Relaxed crystal structures

Sr3Si2N2 (P21/m), relaxed in r2SCAN:
{"group": "P2_1/m", "cell": {"a": 8.986, "b": 3.87, "c": 9.555, "beta": 113.04}, "sites": [["Sr", "2e", 0.0306, 0.25, 0.1745], ["Sr", "2e", 0.6103, 0.25, 0.8571], ["Sr", "2e", 0.8112, 0.25, 0.4392], ["Si", "2e", 0.2391, 0.25, 0.8458], ["Si", "2e", 0.4227, 0.25, 0.4473], ["N", "2e", 0.0708, 0.25, 0.6769], ["N", "2e", 0.184, 0.25, 0]]}

Sr3Sn2N2 (P21/m), relaxed in r2SCAN:
{"group": "P2_1/m", "cell": {"a": 9.437, "b": 3.995, "c": 10.014, "beta": 111.44}, "sites": [["Sr", "2e", 0.0116, 0.25, 0.1638], ["Sr", "2e", 0.6385, 0.25, 0.8594], ["Sr", "2e", 0.8334, 0.25, 0.4476], ["Sn", "2e", 0.2716, 0.25, 0.8481], ["Sn", "2e", 0.3976, 0.25, 0.4352], ["N", "2e", 0.0669, 0.25, 0.6693], ["N", "2e", 0.1795, 0.25, 0.0121]]}

Sr3Hg2Te2 (R-3m), relaxed in r2SCAN:
{"group": "R-3m", "cell": {"a": 4.832, "c": 36.071}, "sites": [["Sr", "3a", 0, 0, 0], ["Sr", "6c", 0, 0, 0.4401], ["Te", "6c", 0, 0, 0.2805], ["Hg", "6c", 0, 0, 0.1645]]}

Sr3Au2Te2 (R-3m), relaxed in r2SCAN:
{"group": "R-3m", "cell": {"a": 4.762, "c": 34.872}, "sites": [["Sr", "3a", 0, 0, 0], ["Sr", "6c", 0, 0, 0.4441], ["Te", "6c", 0, 0, 0.2781], ["Au", "6c", 0, 0, 0.1657]]}

Sr3Ag2Te2 (R-3m), relaxed in PBE:
{"group": "R-3m", "cell": {"a": 4.814, "c": 35.138}, "sites": [["Sr", "3a", 0, 0, 0], ["Sr", "6c", 0, 0, 0.4423], ["Te", "6c", 0, 0, 0.2787], ["Ag", "6c", 0, 0, 0.1666]]}

Sr3Au2Te2 (R-3m), relaxed in r2SCAN:
{"group": "R-3m", "cell": {"a": 4.736, "c": 70.45}, "sites": [["Sr", "3a", 0, 0, 0], ["Sr", "3b", 0, 0, 0.5], ["Sr", "6c", 0, 0, 0.0563], ["Sr", "6c", 0, 0, 0.2217], ["Te", "6c", 0, 0, 0.4175], ["Te", "6c", 0, 0, 0.1392], ["Au", "6c", 0, 0, 0.3595], ["Au", "6c", 0, 0, 0.3047]]}

Sr3Ag2Te2 (R-3m), relaxed in r2SCAN:
{"group": "R-3m", "cell": {"a": 4.747, "c": 71.181}, "sites": [["Sr", "3a", 0, 0, 0], ["Sr", "3b", 0, 0, 0.5], ["Sr", "6c", 0, 0, 0.0577], ["Sr", "6c", 0, 0, 0.221], ["Te", "6c", 0, 0, 0.4185], ["Te", "6c", 0, 0, 0.1395], ["Ag", "6c", 0, 0, 0.3606], ["Ag", "6c", 0, 0, 0.3054]]}

Sr3Au2Te2 (R-3m), relaxed in PBE:
{"group": "R-3m", "cell": {"a": 4.768, "c": 70.623}, "sites": [["Sr", "3a", 0, 0, 0], ["Sr", "3b", 0, 0, 0.5], ["Sr", "6c", 0, 0, 0.0567], ["Sr", "6c", 0, 0, 0.2214], ["Te", "6c", 0, 0, 0.4178], ["Te", "6c", 0, 0, 0.1393], ["Au", "6c", 0, 0, 0.36], ["Au", "6c", 0, 0, 0.3043]]}
